Relaxed structures from a DFT study of CH3CHCH2 adsorbed on Co/Si-terminated CoSi(100) precovered with 15.4 Si per nm²

They can include metastable forms and reference structures, such as a clean host or a free molecule. Learned potentials proposed many of the starting structures, and made any amorphous part.

A slab (C3Co48H6Si66), relaxed in rev-vdW-DF2 with the first 48 atoms held:
123
Lattice="12.4992 0 0 -3.1248 9.3744 0 0 0 27.5" pbc="T T F"
Co 0 2.219 6
Co 6.25 2.219 6
Co 3.125 5.344 6
Co 9.374 5.344 6
Co 0 8.469 6
Co 6.25 8.469 6
Si 0.983 0 6.055
Si 7.232 0 6.055
Si 4.107 3.125 6.055
Si 10.357 3.125 6.055
Si 0.983 6.25 6.055
Si 7.232 6.25 6.055
Si 4.687 0.58 6.874
Si 10.937 0.58 6.874
Co 2.468 1.562 6.929
Co 8.718 1.562 6.929
Si 1.562 3.704 6.874
Si 7.812 3.704 6.874
Co -0.657 4.687 6.929
Co 5.593 4.687 6.929
Si -1.562 6.829 6.874
Si 4.687 6.829 6.874
Co 2.468 7.812 6.929
Co 8.718 7.812 6.929
Co 4.687 2.468 8.21
Co 10.937 2.468 8.21
Co 1.562 5.593 8.21
Co 7.812 5.593 8.21
Co -1.562 8.718 8.21
Co 4.687 8.718 8.21
Si 0.58 1.562 8.264
Si 6.829 1.562 8.264
Si 3.704 4.687 8.264
Si 9.954 4.687 8.264
Si 0.58 7.812 8.264
Si 6.829 7.812 8.264
Co 5.344 0 9.138
Co 11.594 0 9.138
Si 3.125 0.983 9.084
Si 9.374 0.983 9.084
Co 2.219 3.125 9.138
Co 8.469 3.125 9.138
Si 0 4.107 9.084
Si 6.25 4.107 9.084
Co -0.906 6.25 9.138
Co 5.344 6.25 9.138
Si 3.125 7.232 9.084
Si 9.374 7.232 9.084
Co 0.008 2.209 10.432
Co 6.243 2.201 10.442
Co 3.135 5.342 10.436
Co 9.366 5.333 10.432
Co 0.008 8.469 10.446
Co 6.255 8.462 10.425
Si 0.997 0.005 10.485
Si 7.236 0.006 10.471
Si 4.114 3.125 10.482
Si 10.359 3.125 10.474
Si 0.984 6.262 10.474
Si 7.238 6.253 10.485
Si 4.696 0.578 11.296
Si 10.943 0.582 11.278
Co 8.73 1.556 11.348
Si 1.564 3.703 11.282
Si 7.807 3.701 11.281
Co -0.659 4.691 11.327
Si -1.57 6.847 11.269
Si 4.709 6.814 11.282
Co 8.732 7.838 11.338
Co 2.503 1.572 11.363
Co 5.604 4.69 11.357
Co 2.464 7.833 11.366
Co 1.595 5.549 12.638
Co 4.741 8.669 12.623
Si 6.823 1.5 12.747
Si 0.627 1.572 12.686
Co 4.692 2.417 12.691
Co 10.97 2.41 12.666
Si 3.733 4.641 12.731
Co 7.805 5.585 12.666
Si 6.869 7.822 12.708
Co -1.524 8.735 12.683
Si 9.94 4.625 12.754
Si 0.592 7.781 12.784
Si 3.15 7.102 13.423
Si 9.378 7.145 13.446
Si 3.163 0.908 13.529
Si 9.348 0.921 13.507
Co 8.427 3.054 13.519
Si 6.283 3.991 13.492
Si -0.056 4.102 13.463
Co -1.001 6.215 13.46
Co 11.597 0.014 13.67
Co 2.121 3.142 13.659
Co 5.357 6.215 13.666
Co 2.282 9.228 13.817
Si 11.581 2.017 14.889
Si 4.612 8.658 14.882
Si 4.562 2.735 15.039
Si 1.976 5.457 14.977
Si 7.482 6.208 15.005
Si -1.981 9.331 15.011
Si 8.892 4.352 15.396
Si 4.261 5.074 15.423
Si -0.7 7.362 15.4
Si -1.296 5.117 15.582
Si 1.605 7.811 15.553
Si 8.207 2.138 15.671
Si 6.099 1.037 15.772
Si 2.369 1.891 15.791
Si 0.677 3.578 15.829
Si 10.02 0.554 15.905
Si 8.536 8.201 15.908
Si 5.526 6.86 16.271
C 2.212 8.204 17.326
C 5.606 0.333 17.494
H 3.137 7.629 17.506
H 4.641 0.836 17.7
H 1.459 7.831 18.045
H 7.571 0.191 18.434
C 6.589 0.654 18.623
H 6.744 1.738 18.735
H 6.216 0.264 19.585

A slab (C3Co48H6Si66), relaxed in rev-vdW-DF2 with the first 48 atoms held:
123
Lattice="12.4992 0 0 -3.1248 9.3744 0 0 0 27.5" pbc="T T F"
Co 0 2.219 6
Co 6.25 2.219 6
Co 3.125 5.344 6
Co 9.374 5.344 6
Co 0 8.469 6
Co 6.25 8.469 6
Si 0.983 0 6.055
Si 7.232 0 6.055
Si 4.107 3.125 6.055
Si 10.357 3.125 6.055
Si 0.983 6.25 6.055
Si 7.232 6.25 6.055
Si 4.687 0.58 6.874
Si 10.937 0.58 6.874
Co 2.468 1.562 6.929
Co 8.718 1.562 6.929
Si 1.562 3.704 6.874
Si 7.812 3.704 6.874
Co -0.657 4.687 6.929
Co 5.593 4.687 6.929
Si -1.562 6.829 6.874
Si 4.687 6.829 6.874
Co 2.468 7.812 6.929
Co 8.718 7.812 6.929
Co 4.687 2.468 8.21
Co 10.937 2.468 8.21
Co 1.562 5.593 8.21
Co 7.812 5.593 8.21
Co -1.562 8.718 8.21
Co 4.687 8.718 8.21
Si 0.58 1.562 8.264
Si 6.829 1.562 8.264
Si 3.704 4.687 8.264
Si 9.954 4.687 8.264
Si 0.58 7.812 8.264
Si 6.829 7.812 8.264
Co 5.344 0 9.138
Co 11.594 0 9.138
Si 3.125 0.983 9.084
Si 9.374 0.983 9.084
Co 2.219 3.125 9.138
Co 8.469 3.125 9.138
Si 0 4.107 9.084
Si 6.25 4.107 9.084
Co -0.906 6.25 9.138
Co 5.344 6.25 9.138
Si 3.125 7.232 9.084
Si 9.374 7.232 9.084
Co -0.009 2.22 10.419
Co 6.258 2.21 10.441
Co 3.141 5.349 10.436
Co 9.368 5.322 10.432
Co 0.007 8.455 10.423
Co 6.244 8.457 10.439
Si 0.989 0.007 10.469
Si 4.122 3.135 10.489
Si 10.352 3.131 10.481
Si 7.234 6.238 10.485
Si 0.992 6.26 10.469
Si 4.106 9.366 10.504
Si 4.69 0.594 11.266
Si 10.964 0.566 11.28
Co 2.473 1.59 11.303
Si 1.563 3.716 11.265
Si 7.812 3.687 11.303
Si -1.56 6.828 11.273
Si 4.696 6.824 11.322
Co 8.732 7.794 11.327
Co 8.707 1.562 11.378
Co -0.657 4.695 11.354
Co 5.617 4.698 11.361
Co 2.495 7.803 11.358
Co 10.944 2.443 12.644
Co 1.594 5.561 12.637
Co -1.548 8.72 12.602
Si 0.599 1.607 12.725
Co 4.721 2.493 12.681
Si 3.75 4.696 12.741
Co 7.827 5.526 12.674
Si 0.579 7.749 12.741
Si 6.872 7.766 12.704
Co 4.728 8.656 12.745
Si 6.835 1.528 12.806
Si 9.946 4.645 12.756
Si 9.436 0.839 13.409
Si 3.14 0.914 13.393
Co 2.125 9.346 13.437
Co 2.213 3.134 13.526
Si -0.005 4.014 13.481
Si 6.277 4 13.524
Si 9.401 7.12 13.456
Co 8.545 9.308 13.534
Co -0.973 6.195 13.552
Si 3.102 7.217 13.579
Co 5.363 6.169 13.717
Co 8.466 3.012 13.854
Si 1.219 0.047 14.914
Si 10.615 2.646 14.93
Si 1.889 5.244 14.885
Si 7.462 6.135 14.966
Si 5.016 8.856 15.132
Si 3.838 2.913 15.227
Si -0.336 7.644 15.282
Si 5.315 1.13 15.373
Si 10.46 0.326 15.547
Si 4.191 5.227 15.504
Si 7.545 1.748 15.628
Si 2.011 8.158 15.614
Si 1.626 2.25 15.703
Si 8.845 4.397 15.758
Si -1.657 5.753 15.821
Si 8.869 7.984 15.844
Si 0.034 4.059 15.95
Si 5.619 6.878 16.339
C 8.08 2.234 17.424
C 8.336 3.745 17.484
H 9.046 1.715 17.573
H 7.403 4.279 17.741
H 9.08 4.014 18.254
H 6.928 0.641 18.399
H 6.106 2.218 18.357
C 7.087 1.728 18.474
H 7.452 1.948 19.492

A slab (C3Co48H6Si66), relaxed in rev-vdW-DF2 with the first 48 atoms held:
123
Lattice="12.4992 0 0 -3.1248 9.3744 0 0 0 27.5" pbc="T T F"
Co 0 2.219 6
Co 6.25 2.219 6
Co 3.125 5.344 6
Co 9.374 5.344 6
Co 0 8.469 6
Co 6.25 8.469 6
Si 0.983 0 6.055
Si 7.232 0 6.055
Si 4.107 3.125 6.055
Si 10.357 3.125 6.055
Si 0.983 6.25 6.055
Si 7.232 6.25 6.055
Si 4.687 0.58 6.874
Si 10.937 0.58 6.874
Co 2.468 1.562 6.929
Co 8.718 1.562 6.929
Si 1.562 3.704 6.874
Si 7.812 3.704 6.874
Co -0.657 4.687 6.929
Co 5.593 4.687 6.929
Si -1.562 6.829 6.874
Si 4.687 6.829 6.874
Co 2.468 7.812 6.929
Co 8.718 7.812 6.929
Co 4.687 2.468 8.21
Co 10.937 2.468 8.21
Co 1.562 5.593 8.21
Co 7.812 5.593 8.21
Co -1.562 8.718 8.21
Co 4.687 8.718 8.21
Si 0.58 1.562 8.264
Si 6.829 1.562 8.264
Si 3.704 4.687 8.264
Si 9.954 4.687 8.264
Si 0.58 7.812 8.264
Si 6.829 7.812 8.264
Co 5.344 0 9.138
Co 11.594 0 9.138
Si 3.125 0.983 9.084
Si 9.374 0.983 9.084
Co 2.219 3.125 9.138
Co 8.469 3.125 9.138
Si 0 4.107 9.084
Si 6.25 4.107 9.084
Co -0.906 6.25 9.138
Co 5.344 6.25 9.138
Si 3.125 7.232 9.084
Si 9.374 7.232 9.084
Co 0.007 2.209 10.432
Co 6.243 2.201 10.443
Co 3.135 5.342 10.436
Co 9.365 5.332 10.432
Co 0.008 8.469 10.446
Co 6.255 8.462 10.425
Si 0.998 0.005 10.486
Si 7.236 0.006 10.471
Si 4.113 3.124 10.482
Si 10.358 3.124 10.474
Si 0.984 6.262 10.474
Si 7.238 6.253 10.485
Si 4.696 0.579 11.297
Si 10.943 0.582 11.278
Si 1.563 3.703 11.282
Si 7.807 3.702 11.282
Co -0.659 4.69 11.327
Si -1.569 6.847 11.268
Si 4.708 6.815 11.282
Co 8.732 7.837 11.335
Co 2.503 1.572 11.362
Co 8.729 1.556 11.35
Co 5.603 4.69 11.356
Co 2.464 7.833 11.366
Co 1.593 5.548 12.637
Co 4.742 8.669 12.622
Si 6.824 1.502 12.747
Si 0.627 1.575 12.686
Co 4.692 2.418 12.693
Co 10.967 2.411 12.668
Si 3.731 4.642 12.729
Co 7.803 5.585 12.667
Si 6.869 7.825 12.709
Co -1.521 8.734 12.681
Si 9.938 4.624 12.755
Si 0.593 7.781 12.788
Si 3.15 7.101 13.421
Si 9.378 7.146 13.442
Si 3.16 0.908 13.53
Si 9.35 0.921 13.514
Co 8.422 3.055 13.524
Si 6.279 3.993 13.491
Si -0.058 4.1 13.465
Co -1.002 6.214 13.457
Co 11.606 0.015 13.659
Co 2.122 3.142 13.66
Co 5.355 6.215 13.665
Co 2.287 9.229 13.822
Si 11.563 2.009 14.892
Si 4.602 8.672 14.877
Si 4.545 2.738 15.039
Si 1.969 5.454 14.978
Si 7.475 6.226 15.006
Si -1.991 9.33 15.013
Si 8.881 4.367 15.393
Si 4.254 5.077 15.424
Si -0.704 7.364 15.395
Si -1.306 5.123 15.582
Si 1.605 7.814 15.55
Si 8.183 2.158 15.686
Si 6.082 1.05 15.78
Si 2.356 1.89 15.791
Si 0.661 3.577 15.829
Si 9.988 0.58 15.933
Si 8.511 8.226 15.904
Si 5.512 6.872 16.269
C 2.207 8.186 17.348
H 3.173 7.654 17.431
C 5.595 0.32 17.478
H 4.665 0.837 17.777
H 6.354 0.545 18.247
H 1.087 6.546 18.276
C 1.25 7.628 18.404
H 0.268 8.125 18.355
H 1.656 7.791 19.416

A slab (C3Co48H6Si66), relaxed in rev-vdW-DF2 with the first 48 atoms held:
123
Lattice="12.4992 0 0 -3.1248 9.3744 0 0 0 27.5" pbc="T T F"
Co 0 2.219 6
Co 6.25 2.219 6
Co 3.125 5.344 6
Co 9.374 5.344 6
Co 0 8.469 6
Co 6.25 8.469 6
Si 0.983 0 6.055
Si 7.232 0 6.055
Si 4.107 3.125 6.055
Si 10.357 3.125 6.055
Si 0.983 6.25 6.055
Si 7.232 6.25 6.055
Si 4.687 0.58 6.874
Si 10.937 0.58 6.874
Co 2.468 1.562 6.929
Co 8.718 1.562 6.929
Si 1.562 3.704 6.874
Si 7.812 3.704 6.874
Co -0.657 4.687 6.929
Co 5.593 4.687 6.929
Si -1.562 6.829 6.874
Si 4.687 6.829 6.874
Co 2.468 7.812 6.929
Co 8.718 7.812 6.929
Co 4.687 2.468 8.21
Co 10.937 2.468 8.21
Co 1.562 5.593 8.21
Co 7.812 5.593 8.21
Co -1.562 8.718 8.21
Co 4.687 8.718 8.21
Si 0.58 1.562 8.264
Si 6.829 1.562 8.264
Si 3.704 4.687 8.264
Si 9.954 4.687 8.264
Si 0.58 7.812 8.264
Si 6.829 7.812 8.264
Co 5.344 0 9.138
Co 11.594 0 9.138
Si 3.125 0.983 9.084
Si 9.374 0.983 9.084
Co 2.219 3.125 9.138
Co 8.469 3.125 9.138
Si 0 4.107 9.084
Si 6.25 4.107 9.084
Co -0.906 6.25 9.138
Co 5.344 6.25 9.138
Si 3.125 7.232 9.084
Si 9.374 7.232 9.084
Co 0.009 2.208 10.432
Co 6.241 2.202 10.444
Co 3.135 5.34 10.438
Co 9.364 5.332 10.432
Co 0.009 8.471 10.447
Co 6.256 8.46 10.425
Si 0.998 0.006 10.486
Si 7.236 0.006 10.469
Si 4.113 3.123 10.486
Si 10.359 3.125 10.472
Si 0.984 6.263 10.475
Si 7.237 6.252 10.486
Si 4.697 0.581 11.298
Si 10.943 0.581 11.277
Co 8.729 1.556 11.344
Si 1.563 3.704 11.284
Si 7.806 3.704 11.28
Co -0.658 4.691 11.325
Si -1.57 6.848 11.265
Si 4.708 6.812 11.281
Co 8.733 7.837 11.337
Co 2.506 1.573 11.366
Co 5.601 4.688 11.362
Co 2.464 7.834 11.364
Co 1.593 5.552 12.642
Co 4.744 8.666 12.616
Si 6.826 1.499 12.748
Si 0.626 1.571 12.686
Co 4.694 2.413 12.712
Co 10.969 2.41 12.663
Si 3.73 4.637 12.738
Si 9.939 4.626 12.748
Co 7.801 5.587 12.672
Si 6.869 7.82 12.708
Co -1.522 8.734 12.682
Si 0.595 7.783 12.786
Co -1.002 6.213 13.45
Si 3.148 7.1 13.418
Si 9.378 7.144 13.444
Si 3.159 0.908 13.534
Si 9.35 0.923 13.501
Co 8.428 3.059 13.511
Si 6.281 3.988 13.496
Si -0.06 4.101 13.463
Co 11.598 0.011 13.665
Co 2.109 3.143 13.656
Co 5.352 6.212 13.678
Co 2.293 9.226 13.829
Si 11.579 2.013 14.888
Si 4.615 8.639 14.868
Si 1.977 5.457 14.984
Si 7.462 6.222 15.019
Si -1.984 9.322 15.012
Si 4.565 2.7 15.073
Si 8.883 4.37 15.382
Si 4.26 5.051 15.431
Si -0.692 7.357 15.379
Si -1.305 5.12 15.576
Si 1.611 7.829 15.564
Si 8.218 2.155 15.662
Si 6.136 1.028 15.783
Si 2.351 1.891 15.779
Si 0.666 3.585 15.832
Si 10.007 0.549 15.897
Si 8.53 8.206 15.911
Si 5.489 6.854 16.293
C 2.073 8.267 17.379
C 5.926 0.244 17.529
H 2.656 7.435 17.809
H 6.964 0.053 17.86
H 1.107 8.285 17.915
H 4.226 1.42 18.241
C 5.264 1.191 18.534
H 5.809 2.146 18.61
H 5.237 0.738 19.539
